Relaxed surfaces of Ta2SnO6 (P-31m)

Miller indices refer to the conventional cell with roughly a = 5.4 Å, c = 5.0 Å. A slab's termination, or an adsorbate's site, needn't be the most stable one. Unless it was free, the lattice is the bulk crystal's, which may come from another functional.

A (0001) slab (36 O, 6 Sn and 12 Ta atoms), relaxed in r2SCAN+rVV10 with the first 20 atoms held:
54
Lattice="5.3071 0 0 0 9.1922 0 0 0 30.2258" pbc="T T F"
Sn 0 0 12.559
Sn 2.654 4.596 12.559
O 3.294 0 14.02
O 1.007 1.744 14.02
O 3.66 2.853 14.02
O 0.64 4.596 14.02
O 3.66 6.34 14.02
O 1.007 7.449 14.02
Ta 2.654 1.532 15.113
Ta 0 3.064 15.113
Ta 0 6.128 15.113
Ta 2.654 7.66 15.113
O 2.013 0 16.205
O 4.3 1.744 16.205
O 1.647 2.853 16.205
O 4.667 4.596 16.205
O 1.647 6.34 16.205
O 4.3 7.449 16.205
Sn 0 0 17.667
Sn 2.654 4.596 17.667
Sn 5.266 0 7.86
O 3.71 2.67 8.879
O 0.569 4.596 8.868
O 3.71 6.523 8.879
O 3.455 0 9.033
O 0.928 1.515 9.049
O 0.928 7.678 9.049
Ta 5.272 3.096 9.913
Ta 5.272 6.096 9.913
Ta 2.703 1.565 10.124
Ta 2.703 7.628 10.124
O 1.647 2.929 11.019
O 4.586 4.596 11.024
O 1.647 6.263 11.019
O 2.136 0 11.195
O 4.277 1.858 11.212
O 4.277 7.334 11.212
O 3.684 2.738 19.013
O 0.517 4.596 19.03
O 3.684 6.454 19.013
O 3.375 0 19.201
O 1.007 1.667 19.207
O 1.007 7.525 19.207
Ta 5.258 3.032 20.101
Ta 5.258 6.161 20.101
Ta 2.688 1.5 20.313
Ta 2.688 7.693 20.313
O 1.726 3.081 21.177
O 4.506 4.596 21.193
O 1.726 6.111 21.177
O 4.25 1.927 21.347
O 4.25 7.266 21.347
O 2.084 0 21.358
Sn 2.694 4.596 22.365

A (0001) slab (18 O, 3 Sn and 6 Ta atoms), relaxed in r2SCAN+rVV10 with the first 9 atoms held:
27
Lattice="5.3071 0 0 -2.6536 4.5961 0 0 0 28.764" pbc="T T F"
Sn 0 0 12.559
O 3.294 0 14.02
O 1.007 1.744 14.02
O -1.647 2.853 14.02
Ta 2.654 1.532 15.113
Ta 0 3.064 15.113
O 2.013 0 16.205
O -1.007 1.744 16.205
O 1.647 2.853 16.205
Sn 0 0 7.552
O 3.469 0 8.684
O 0.919 1.592 8.684
O -1.735 3.004 8.684
Ta 2.654 1.532 9.831
Ta 0 3.064 9.831
O 2.019 0 10.861
O -1.009 1.748 10.861
O 1.644 2.848 10.861
Sn 0 0 17.791
O 3.435 0 18.852
O 0.936 1.621 18.852
O -1.718 2.975 18.852
Ta 2.654 1.532 20.038
Ta 0 3.064 20.038
O 2.032 0 20.985
O -1.016 1.76 20.985
O 1.638 2.836 20.985
